Relaxed structures: InP/GaSb on InAs0.5P0.5(001)

Each layer is strained to the substrate's lattice, and an alloy is one quasirandom cell.

Bulk GaSb, strained in its (001) plane (GaSb), relaxed in r2SCAN+rVV10:
{"group": "I-4m2", "cell": {"a": 4.233, "c": 6.215}, "sites": [["Ga", "2a", 0, 0, 0], ["Sb", "2d", 0, 0.5, 0.75]]}

A superlattice of the two layers (6 Ga, 6 In, 6 P and 6 Sb atoms), relaxed in r2SCAN:
24
Lattice="4.2327 0 0 0 4.2327 0 0 0 35.9637" pbc="T T T"
In 0 0 0.715
P 2.116 0 2.16
In 2.116 2.116 3.609
P 0 2.116 5.049
In 0 0 6.491
P 2.116 0 7.932
In 2.116 2.116 9.374
P 0 2.116 10.815
In 0 0 12.257
P 2.116 0 13.699
In 2.116 2.116 15.14
P 0 2.116 16.596
Ga 0 0 17.836
Sb 2.116 0 19.387
Ga 2.116 2.116 20.932
Sb 0 2.116 22.485
Ga 0 0 24.037
Sb 2.116 0 25.59
Ga 2.116 2.116 27.144
Sb 0 2.116 28.697
Ga 0 0 30.251
Sb 2.116 0 31.803
Ga 2.116 2.116 33.357
Sb 0 2.116 34.894
